Relaxed structures: I41/a CaZnF4(101) on Pnma YCuS2(100)

3 cells of CaZnF4(101) on 4 of YCuS2(100), with [1-3-1] along [021]; the film is strained by +2.9% and +0.0% in the plane and −1.3% along its normal. The learned potential PET-MAD placed the film on the substrate, for up to three pairs of terminations. DFT then relaxed up to 6 Å on each side of the interface, with the rest of the substrate held and the rest of the film rigid, and the same atoms of each slab alone.

The interface (24 Ca, 24 Cu, 96 F, 48 S, 24 Y and 24 Zn atoms), relaxed in r2SCAN+rVV10:
240
Lattice="7.8602 6.2292 0 -7.8602 6.2292 0 0 0 51.84" pbc="T T F"
S -4.909 4.713 6.72
S -0.979 4.713 6.72
S 2.951 4.713 6.72
S -0.979 10.943 6.72
Y -6.875 6.043 7.775
Y -2.945 6.043 7.775
Y 0.985 6.043 7.775
Y 4.916 6.043 7.775
Cu -0.97 3.858 8.824
Cu 2.96 3.857 8.824
Cu -0.97 10.087 8.824
Cu 2.96 10.087 8.824
S -0.983 1.51 8.927
S -4.913 7.739 8.927
S -0.983 7.739 8.927
S 2.947 7.739 8.927
S -2.945 4.642 10.037
S 0.985 4.642 10.037
S 4.915 4.642 10.037
S 0.985 10.871 10.037
Cu 0.983 2.311 10.051
Cu -2.947 8.54 10.051
Cu 0.983 8.54 10.051
Cu 4.913 8.54 10.051
Y -4.912 6.207 11.26
Y -0.982 6.207 11.26
Y 2.948 6.207 11.26
Y 6.879 6.207 11.26
S 0.982 1.491 12.192
S -2.948 7.721 12.192
S 0.982 7.721 12.192
S 4.913 7.721 12.192
S -4.913 4.606 13.423
S -0.982 4.606 13.423
S 2.948 4.606 13.423
S -0.982 10.835 13.423
Y -2.948 3.086 14.364
Y 0.983 3.086 14.364
Y -2.948 9.316 14.364
Y 0.983 9.316 14.364
Cu -4.913 5.463 15.539
Cu -0.983 5.463 15.539
Cu 2.948 5.463 15.539
Cu 6.878 5.463 15.539
S -0.983 1.57 15.643
S -4.913 7.799 15.643
S -0.983 7.799 15.643
S 2.948 7.799 15.643
S -2.948 4.659 16.671
S 0.982 4.659 16.671
S 4.913 4.659 16.671
S 0.983 10.888 16.671
Cu -6.878 6.995 16.775
Cu -2.948 6.995 16.775
Cu 0.982 6.995 16.775
Cu 4.913 6.995 16.775
Y -0.983 3.143 17.951
Y 2.948 3.143 17.951
Y -0.982 9.372 17.951
Y 2.948 9.372 17.951
S 0.982 1.623 18.891
S -2.948 7.852 18.891
S 0.983 7.852 18.891
S 4.913 7.852 18.891
S -4.913 4.738 20.122
S -0.982 4.738 20.122
S 2.948 4.738 20.122
S -0.982 10.967 20.122
Y 4.929 6.247 21.065
Y -6.876 6.267 21.063
Y -2.958 6.269 21.069
Y 0.972 6.251 21.065
Cu -0.935 3.846 22.218
Cu -4.912 3.892 22.235
Cu 2.945 3.85 22.232
Cu -1.01 10.099 22.228
S -0.953 1.508 22.347
S -4.915 7.757 22.348
S 2.943 7.773 22.305
S -1.015 7.767 22.395
Cu -2.919 2.419 23.21
Cu 0.984 8.608 23.289
Cu 0.993 2.337 23.414
S -2.974 4.718 23.377
S 0.952 4.703 23.383
S 4.962 4.668 23.382
S 0.964 10.916 23.359
Cu -3.023 8.542 23.545
Y 2.981 6.109 24.594
Y -4.98 6.136 24.738
Y -1.08 6.183 24.729
Y 6.975 6.137 24.822
S 4.949 7.789 25.344
S 1.02 7.708 25.488
S 1.008 1.673 25.594
S -3.089 7.762 25.713
F 3.378 5.088 26.362
F -1.18 5.067 26.489
F -5.548 5.152 26.491
F -0.703 11.441 26.716
Zn 2.864 2.311 27.036
Zn -2.507 2.33 27.32
Zn 0.863 7.781 27.65
F 1.736 3.767 27.905
F -3.59 3.86 27.937
F -3.609 9.389 28.275
Ca 0.953 11.634 28.317
F -1.144 3.03 28.424
F -5.724 7.367 28.543
F -0.81 7.367 28.47
F 1.434 9.402 28.459
Ca 3.368 5.212 28.592
Ca -1.924 5.261 28.596
F 4.368 7.347 28.565
F 1.791 6.865 29.244
F -0.413 0.627 29.509
Ca 0.746 2.721 29.626
F -3.099 6.902 29.614
Ca -1.962 8.955 29.698
Ca 3.321 9.088 29.748
F -0.247 4.923 30.078
F -5.502 4.991 30.121
F 5.055 4.975 30.087
F -0.271 10.424 30.284
F -2.886 4.248 30.482
F 2.345 4.332 30.471
Zn -4.541 6.513 30.808
Zn 6.022 6.518 30.753
Zn 0.674 6.403 30.851
F -0.654 7.747 31.211
F 4.585 7.749 31.215
F 1.995 1.601 31.258
F -0.57 2.547 31.545
F -3.179 8.827 31.581
F 1.992 8.789 31.554
Zn 0.716 10.238 31.935
Zn -1.821 3.922 32.044
Zn 3.394 3.951 32.041
F -3.567 6.179 32.444
F 1.673 6.179 32.444
F 6.913 6.179 32.444
F -6.192 5.474 32.774
F -0.952 5.474 32.774
F 4.288 5.474 32.774
Ca 0.724 1.416 33.164
Ca -1.896 7.645 33.164
Ca 3.344 7.645 33.164
F -3.232 3.445 33.27
F 2.008 3.445 33.27
F -0.612 9.674 33.27
F -0.537 3.088 34.207
F -3.157 9.317 34.207
F 2.084 9.317 34.207
Ca -4.492 5.117 34.313
Ca 0.748 5.117 34.313
Ca 5.988 5.117 34.313
F -5.43 7.286 34.702
F -0.19 7.286 34.702
F 5.05 7.286 34.702
F -0.197 0.352 35.03
F -2.817 6.581 35.03
F 2.423 6.581 35.03
Zn -1.918 2.59 35.464
Zn -4.538 8.819 35.464
Zn 0.702 8.819 35.464
F -3.239 3.922 35.915
F 2.002 3.922 35.915
F -0.619 10.151 35.915
F -5.773 4.941 36.224
F -0.533 4.941 36.224
F 4.707 4.941 36.224
Zn -7.091 6.275 36.675
Zn -1.851 6.275 36.675
Zn 3.389 6.275 36.675
F -0.947 2.281 37.106
F -3.567 8.51 37.106
F 1.673 8.51 37.106
F 1.668 1.576 37.437
F -0.952 7.806 37.437
F 4.288 7.806 37.437
Ca -4.516 3.747 37.827
Ca 0.724 3.747 37.827
Ca -1.896 9.976 37.827
F -3.232 5.776 37.932
F 2.008 5.776 37.932
F 7.248 5.776 37.932
F -5.777 5.419 38.87
F -0.537 5.419 38.87
F 4.704 5.419 38.87
Ca -4.492 7.448 38.975
Ca 0.748 7.448 38.975
Ca 5.988 7.448 38.975
F -2.81 3.388 39.364
F 2.43 3.388 39.364
F -0.19 9.617 39.364
F -0.197 2.683 39.692
F -2.817 8.912 39.692
F 2.423 8.912 39.692
Zn -1.831 4.872 40.242
Zn 3.409 4.872 40.242
Zn 0.789 11.102 40.242
F -3.153 6.263 40.522
F 2.087 6.263 40.522
F 7.327 6.263 40.522
F -5.669 7.389 40.953
F -0.429 7.389 40.953
F 4.811 7.389 40.953
Zn 1.017 2.714 41.188
Zn -1.603 8.943 41.188
Zn 3.637 8.943 41.188
F -5.716 4.572 41.692
F -0.476 4.572 41.692
F 4.764 4.572 41.692
F -3.048 4.059 41.927
F 2.192 4.059 41.927
F -0.428 10.289 41.927
Ca -4.326 6.312 42.489
Ca 0.914 6.312 42.489
Ca 6.154 6.312 42.489
F -0.167 1.914 42.552
F -2.787 8.143 42.552
F 2.453 8.143 42.552
F -5.361 8.182 43.615
F -0.121 8.182 43.615
F 5.119 8.182 43.615
Ca -1.431 3.775 43.717
Ca 3.809 3.775 43.717
Ca 1.189 10.004 43.717
F -2.847 5.71 44.046
F 2.393 5.71 44.046
F -0.227 11.939 44.046
F -5.645 5.727 44.249
F -0.405 5.727 44.249
F 4.835 5.727 44.249
Zn 0.881 1.076 44.294
Zn -1.739 7.306 44.294
Zn 3.501 7.306 44.294
F -0.07 2.516 45.077
F -2.69 8.745 45.077
F 2.55 8.745 45.077

The strained slab of I41/a CaZnF4(101) alone (24 Ca, 96 F and 24 Zn atoms), relaxed in r2SCAN+rVV10:
144
Lattice="7.8602 6.2292 0 -7.8602 6.2292 0 0 0 32" pbc="T T F"
F -3.726 6.299 7.013
F 1.516 6.299 7.013
F 6.757 6.299 7.013
F -3.376 3.08 7.844
F 1.864 3.081 7.844
Zn -4.681 7.738 7.782
Zn 0.559 7.737 7.782
Zn 5.8 7.737 7.782
F -0.756 9.309 7.844
F -0.931 3.082 8.027
F -3.551 9.311 8.027
F 1.689 9.311 8.029
Ca -2.358 5.036 8.369
Ca 2.882 5.036 8.369
Ca 0.263 11.265 8.369
F -6.283 6.85 8.461
F -1.042 6.849 8.46
F 4.198 6.849 8.46
F -3.608 6.878 9.528
F 1.632 6.877 9.528
F 6.872 6.879 9.528
Ca 0.537 2.49 9.597
Ca -2.082 8.718 9.597
Ca 3.159 8.717 9.597
F -5.97 4.742 10.13
F -0.729 4.741 10.13
F 4.511 4.741 10.13
F -3.308 4.22 10.387
F 1.932 4.221 10.387
F -0.688 10.45 10.387
Zn -4.802 6.087 10.887
Zn 0.439 6.087 10.887
Zn 5.679 6.086 10.886
F -5.973 7.641 11.123
F -0.733 7.641 11.123
F 4.507 7.64 11.123
F -0.639 2.538 11.551
F -3.259 8.767 11.551
F 1.982 8.768 11.55
Zn -1.955 3.928 11.838
Zn 3.285 3.928 11.838
Zn 0.665 10.157 11.838
F -3.584 6.115 12.376
F 1.656 6.115 12.376
F 6.896 6.115 12.376
F -6.209 5.41 12.707
F -0.969 5.41 12.707
F 4.271 5.41 12.707
Ca 0.708 1.352 13.097
Ca -1.912 7.581 13.097
Ca 3.328 7.581 13.097
F -3.248 3.381 13.203
F 1.992 3.381 13.203
F -0.628 9.61 13.203
F -0.553 3.024 14.14
F -3.173 9.253 14.14
F 2.067 9.253 14.14
Ca -4.509 5.053 14.245
Ca 0.731 5.053 14.245
Ca 5.972 5.053 14.245
F -5.447 7.222 14.635
F -0.207 7.222 14.635
F 5.033 7.222 14.635
F -0.213 0.288 14.963
F -2.833 6.517 14.963
F 2.407 6.517 14.963
Zn -1.934 2.526 15.397
Zn -4.554 8.755 15.397
Zn 0.686 8.755 15.397
F -3.255 3.858 15.848
F 1.985 3.858 15.848
F -0.635 10.087 15.848
F -5.79 4.877 16.157
F -0.549 4.877 16.157
F 4.691 4.877 16.157
Zn -7.108 6.211 16.608
Zn -1.867 6.211 16.608
Zn 3.373 6.211 16.608
F -0.964 2.217 17.038
F -3.584 8.446 17.038
F 1.656 8.446 17.038
F 1.651 1.512 17.369
F -0.969 7.742 17.369
F 4.271 7.742 17.369
Ca -4.532 3.683 17.759
Ca 0.708 3.683 17.759
Ca -1.912 9.912 17.759
F -3.248 5.712 17.865
F 1.992 5.712 17.865
F -0.628 11.941 17.865
F -5.793 5.355 18.802
F -0.553 5.355 18.802
F 4.687 5.355 18.802
Ca -4.509 7.384 18.908
Ca 0.731 7.384 18.908
Ca 5.972 7.384 18.908
F -2.827 3.324 19.297
F 2.413 3.324 19.297
F -0.207 9.553 19.297
F -0.213 2.619 19.625
F -2.833 8.848 19.625
F 2.407 8.848 19.625
Zn -1.848 4.809 20.175
Zn 3.393 4.809 20.175
Zn 0.772 11.038 20.175
F -3.17 6.199 20.455
F 2.071 6.199 20.455
F 7.311 6.199 20.455
F -5.685 7.325 20.886
F -0.445 7.325 20.886
F 4.795 7.325 20.886
Zn 1.001 2.65 21.12
Zn -1.619 8.879 21.12
Zn 3.621 8.879 21.12
F -0.493 4.508 21.624
F 4.747 4.508 21.624
F 2.127 10.737 21.624
F -3.064 3.995 21.859
F 2.176 3.995 21.859
F -0.444 10.225 21.859
Ca -4.342 6.248 22.421
Ca 0.898 6.248 22.421
Ca 6.138 6.248 22.421
F -0.184 1.85 22.485
F -2.804 8.079 22.485
F 2.437 8.079 22.485
F -5.378 8.118 23.547
F -0.138 8.118 23.547
F 5.102 8.118 23.547
Ca -1.447 3.711 23.65
Ca 3.793 3.711 23.65
Ca 1.173 9.94 23.65
F -2.864 5.646 23.979
F 2.376 5.646 23.979
F -0.244 11.875 23.979
Zn 0.865 1.012 24.227
F -5.661 5.663 24.182
F -0.421 5.663 24.182
F 4.819 5.663 24.182
Zn -1.755 7.242 24.227
Zn 3.485 7.242 24.227
F -0.087 2.452 25.009
F -2.707 8.681 25.009
F 2.533 8.681 25.009

The interface (24 Ca, 24 Cu, 96 F, 48 S, 24 Y and 24 Zn atoms), relaxed in r2SCAN+rVV10:
240
Lattice="7.8602 6.2292 0 -7.8602 6.2292 0 0 0 51.84" pbc="T T F"
S -4.909 4.713 6.745
S -0.979 4.713 6.745
S 2.951 4.713 6.745
S -0.979 10.943 6.745
Y -6.875 6.043 7.801
Y -2.945 6.043 7.801
Y 0.985 6.043 7.801
Y 4.916 6.043 7.801
Cu -0.97 3.858 8.849
Cu 2.96 3.857 8.849
Cu -0.97 10.087 8.849
Cu 2.96 10.087 8.849
S -0.983 1.51 8.952
S -4.913 7.739 8.952
S -0.983 7.739 8.952
S 2.947 7.739 8.952
Cu 0.983 2.311 10.076
S -2.945 4.642 10.062
S 0.985 4.642 10.062
S 4.915 4.642 10.062
Cu -2.947 8.54 10.076
Cu 0.983 8.54 10.076
Cu 4.913 8.54 10.076
S 0.985 10.871 10.062
Y -4.912 6.207 11.285
Y -0.982 6.207 11.285
Y 2.948 6.207 11.285
Y 6.879 6.207 11.285
S 0.982 1.491 12.218
S -2.948 7.721 12.218
S 0.982 7.721 12.218
S 4.913 7.721 12.218
S -4.913 4.606 13.449
S -0.982 4.606 13.449
S 2.948 4.606 13.449
S -0.982 10.835 13.449
Y -2.948 3.086 14.389
Y 0.983 3.086 14.389
Y -2.948 9.316 14.389
Y 0.983 9.316 14.389
Cu -4.913 5.463 15.565
Cu -0.983 5.463 15.565
Cu 2.948 5.463 15.565
Cu 6.878 5.463 15.565
S -0.983 1.57 15.669
S -4.913 7.799 15.669
S -0.983 7.799 15.669
S 2.948 7.799 15.669
S -2.948 4.659 16.697
S 0.982 4.659 16.697
S 4.913 4.659 16.697
S 0.983 10.888 16.697
Cu -6.878 6.995 16.801
Cu -2.948 6.995 16.801
Cu 0.982 6.995 16.801
Cu 4.913 6.995 16.801
Y -0.983 3.143 17.976
Y 2.948 3.143 17.976
Y -0.982 9.372 17.976
Y 2.948 9.372 17.976
S 0.982 1.623 18.917
S -2.948 7.852 18.917
S 0.983 7.852 18.917
S 4.913 7.852 18.917
S -4.913 4.738 20.148
S -0.982 4.738 20.148
S 2.948 4.738 20.148
S -0.982 10.967 20.148
Y -2.954 6.25 21.075
Y -6.88 6.265 21.08
Y 0.991 6.257 21.08
Y 4.92 6.261 21.093
Cu -4.901 3.887 22.271
Cu -0.988 3.882 22.27
Cu 2.947 3.894 22.269
S -4.924 7.779 22.307
S -0.983 7.807 22.257
Cu -1.002 10.149 22.281
S -0.993 1.542 22.375
S 3 7.769 22.39
Cu -2.959 8.597 23.306
Cu 0.988 8.6 23.301
Cu 0.979 2.379 23.369
S -2.967 4.686 23.399
S 1.017 4.729 23.413
S 0.973 10.943 23.398
S 4.925 4.718 23.477
Cu -2.909 2.33 23.569
Y -1.002 6.252 24.604
Y -4.939 6.24 24.71
Y 6.948 6.237 24.738
Y 2.976 6.263 24.734
S 0.97 7.79 25.432
S 1.007 1.715 25.543
S -2.939 7.818 25.455
S 4.979 7.761 25.735
F -5.105 4.768 26.257
F -1.132 4.925 26.252
F -0.645 11.356 26.671
F 2.726 5.068 26.808
Ca -0.889 3.005 27.206
Ca -3.997 9.266 27.441
Ca 1.791 9.347 27.436
F -5.193 7.225 27.942
F 0.451 7.345 28.272
F 3.065 7.662 28.278
F -0.189 1.17 28.383
Zn 1.685 5.855 28.366
F -2.62 7.642 28.485
Zn -0.916 11.668 28.575
F 0.355 4.369 28.667
F 5.273 4.403 28.665
Zn -3.914 6.076 28.798
F -4.919 4.381 28.943
F 0.122 9.765 29.023
F -2.186 3.1 29.066
F 2.779 3.151 29.357
Zn 1.456 1.646 29.465
Zn -0.94 8 29.523
Zn 4.341 8.093 29.679
F 2.559 5.772 30.104
F -2.689 5.636 30.189
F 0.052 11.992 30.228
F 5.318 6.538 30.303
F -5.215 6.6 30.471
Ca -0.887 4.363 30.749
F -0.173 6.576 30.659
Ca 4.259 4.343 30.816
F 0.337 2.337 30.887
F -2.205 8.639 30.886
F 2.939 8.568 30.914
Ca 1.704 10.581 30.896
F -2.233 2.686 31.796
F 0.466 8.957 31.876
F 3.167 2.722 32.001
Ca -3.471 6.919 32.007
Ca 1.68 6.876 31.972
Ca 6.944 6.896 31.981
F -4.461 4.717 32.358
F 0.78 4.717 32.358
F -1.841 10.946 32.358
F -1.847 5.421 32.686
F 3.393 5.421 32.686
F 0.773 11.65 32.686
Zn -3.568 3.183 33.12
Zn 1.672 3.183 33.12
Zn -0.948 9.412 33.12
F 0.351 1.852 33.571
F -2.269 8.081 33.571
F 2.971 8.081 33.571
F -4.803 7.062 33.88
F 0.437 7.062 33.88
F 5.677 7.062 33.88
Zn -6.121 5.728 34.331
Zn -0.881 5.728 34.331
Zn 4.359 5.728 34.331
F -2.598 3.493 34.762
F 2.643 3.493 34.762
F 0.022 9.722 34.762
F -5.223 4.197 35.092
F 0.017 4.197 35.092
F 5.257 4.197 35.092
Ca -0.926 2.027 35.483
Ca -3.546 8.256 35.483
Ca 1.694 8.256 35.483
F -7.502 6.226 35.588
F -2.262 6.226 35.588
F 2.978 6.226 35.588
F -4.807 6.584 36.526
F 0.433 6.584 36.526
F 5.673 6.584 36.526
Ca -3.523 4.555 36.631
Ca 1.717 4.555 36.631
Ca -0.903 10.784 36.631
F 0.78 2.386 37.02
F -1.841 8.615 37.02
F 3.4 8.615 37.02
F -1.847 3.09 37.348
F 3.393 3.09 37.348
F 0.773 9.319 37.348
Zn -6.188 7.081 37.783
Zn -0.948 7.081 37.783
Zn 4.292 7.081 37.783
F -2.269 5.75 38.233
F 2.971 5.75 38.233
F 0.351 11.979 38.233
F -4.803 4.731 38.543
F 0.437 4.731 38.543
F 5.677 4.731 38.543
Zn -0.881 3.397 38.994
Zn -3.501 9.626 38.994
Zn 1.739 9.626 38.994
F -5.218 7.391 39.424
F 0.022 7.391 39.424
F 5.263 7.391 39.424
F 0.017 1.866 39.755
F -2.603 8.095 39.755
F 2.637 8.095 39.755
F -2.388 3.855 40.08
F 2.852 3.855 40.08
Ca -3.552 5.894 40.136
Ca 1.688 5.894 40.136
Ca 6.928 5.894 40.136
F 0.232 10.084 40.08
Ca 1.738 2.232 41.245
Ca -0.882 8.461 41.245
Ca 4.359 8.461 41.245
F -4.756 4.262 41.334
F 0.484 4.262 41.334
F -2.136 10.491 41.334
F -7.039 6.281 41.567
F -1.799 6.281 41.567
F 3.441 6.281 41.567
F -4.499 6.916 42.152
F 0.741 6.916 42.152
F 5.981 6.916 42.152
Zn -6.04 5.035 42.635
Zn -0.8 5.035 42.635
Zn 4.44 5.035 42.635
F -2.025 3.449 42.662
F 3.215 3.449 42.662
F 0.595 9.678 42.662
F 0.743 2.162 43.38
F -1.877 8.391 43.38
F 3.363 8.391 43.38
Zn -0.808 0.993 43.738
Zn -3.428 7.222 43.738
Zn 1.812 7.222 43.738
F -4.973 4.903 44.215
F 0.267 4.903 44.215
F 5.508 4.903 44.215
F -2.364 5.691 44.228
F 2.877 5.691 44.228
F 0.256 11.92 44.228
Ca -3.2 3.611 44.48
Ca 2.04 3.611 44.48
Ca -0.58 9.84 44.48
F -1.779 1.982 45.046
F -4.399 8.211 45.046
F 0.841 8.211 45.046

The strained slab of I41/a CaZnF4(101) alone (24 Ca, 96 F and 24 Zn atoms), relaxed in r2SCAN+rVV10:
144
Lattice="7.8602 6.2292 0 -7.8602 6.2292 0 0 0 32" pbc="T T F"
F -2.653 4.569 7.017
F 2.586 4.571 7.023
F -0.034 10.792 7.018
Ca -1.233 2.933 7.57
Ca -3.864 9.154 7.574
Ca 1.395 9.165 7.574
F 0.509 1.605 7.848
F -4.73 7.077 7.803
F 0.517 7.089 7.804
F 5.77 7.078 7.804
F -2.139 7.788 7.87
F 3.118 7.804 7.861
Zn -3.615 5.589 8.315
Zn 1.614 5.587 8.318
Zn 6.853 5.568 8.317
F -5.144 4.365 8.666
F 0.081 4.375 8.663
F 5.327 4.354 8.659
Zn 1.607 1.481 9.414
F -2.39 3.062 9.393
F 2.847 3.063 9.398
Zn -1.004 7.719 9.415
Zn 4.235 7.713 9.415
F 0.225 9.302 9.391
F -2.537 5.833 9.907
F 2.706 5.838 9.9
F 0.092 12.074 9.891
F -5.226 6.472 10.47
F 0.016 6.472 10.467
F 5.259 6.465 10.463
F 0.341 2.266 10.726
F -2.273 8.493 10.728
F 2.963 8.494 10.723
Ca -0.911 4.292 10.803
Ca 4.329 4.289 10.803
Ca 1.713 10.522 10.803
Ca -3.485 6.859 11.913
Ca 1.755 6.859 11.914
Ca 6.995 6.859 11.914
F -2.025 2.668 11.973
F 3.217 2.67 11.976
F 0.596 8.9 11.972
F -4.426 4.66 12.295
F 0.814 4.66 12.295
F -1.806 10.889 12.295
F -1.812 5.365 12.623
F 3.428 5.365 12.623
F 0.808 11.594 12.623
Zn -3.534 3.127 13.057
Zn 1.706 3.127 13.057
Zn -0.913 9.356 13.057
F 0.386 1.795 13.508
F -2.234 8.024 13.508
F 3.006 8.024 13.508
F -4.769 7.005 13.817
F 0.472 7.005 13.817
F 5.712 7.005 13.817
Zn -6.087 5.671 14.269
Zn -0.847 5.671 14.269
Zn 4.394 5.671 14.269
F -2.563 3.436 14.699
F 2.677 3.436 14.699
F 0.057 9.665 14.699
F -5.188 4.141 15.03
F 0.052 4.141 15.03
F -2.568 10.37 15.03
Ca -0.892 1.97 15.42
Ca -3.512 8.199 15.42
Ca 1.729 8.199 15.42
F -7.468 6.17 15.525
F -2.228 6.17 15.525
F 3.013 6.17 15.525
F -4.772 6.527 16.463
F 0.468 6.527 16.463
F 5.708 6.527 16.463
Ca -3.488 4.498 16.568
Ca 1.752 4.498 16.568
Ca -0.868 10.727 16.568
F 0.814 2.329 16.957
F -1.806 8.558 16.957
F 3.434 8.558 16.957
F -1.812 3.034 17.285
F 3.428 3.034 17.285
F 0.808 9.263 17.285
Zn -6.154 7.025 17.72
Zn -0.914 7.025 17.72
Zn 4.327 7.025 17.72
F -2.234 5.693 18.17
F 3.006 5.693 18.17
F 0.386 11.922 18.17
F -4.769 4.674 18.48
F 0.472 4.674 18.48
F 5.712 4.674 18.48
Zn -0.847 3.34 18.931
Zn -3.467 9.569 18.931
Zn 1.773 9.569 18.931
F -5.183 7.334 19.361
F 0.057 7.334 19.361
F 5.297 7.334 19.361
F 0.052 1.81 19.692
F -2.568 8.039 19.692
F 2.672 8.039 19.692
F -2.353 3.798 20.017
F 2.887 3.798 20.017
F 0.267 10.028 20.017
Ca -3.517 5.838 20.074
Ca 1.723 5.838 20.074
Ca 6.963 5.838 20.074
Ca 1.773 2.175 21.182
Ca -0.847 8.404 21.182
Ca 4.393 8.404 21.182
F -4.721 4.205 21.271
F 0.519 4.205 21.271
F -2.101 10.434 21.271
F -7.004 6.224 21.504
F -1.764 6.224 21.504
F 3.476 6.224 21.504
F -4.464 6.86 22.089
F 0.776 6.86 22.089
F 6.016 6.86 22.089
F -1.991 3.392 22.599
F 3.249 3.392 22.599
Zn -6.005 4.979 22.572
Zn -0.765 4.979 22.572
Zn 4.475 4.979 22.572
F 0.629 9.621 22.599
F 0.778 2.105 23.317
F -1.842 8.334 23.317
F 3.398 8.334 23.317
Zn -0.773 0.936 23.675
Zn -3.393 7.165 23.675
Zn 1.847 7.165 23.675
F -4.938 4.846 24.152
F 0.302 4.846 24.152
F 5.542 4.846 24.152
F -2.329 5.634 24.165
F 2.911 5.634 24.165
F 0.291 11.863 24.165
Ca -3.166 3.555 24.417
Ca 2.075 3.555 24.417
Ca -0.545 9.784 24.417
F -1.744 1.925 24.983
F -4.364 8.155 24.983
F 0.876 8.155 24.983
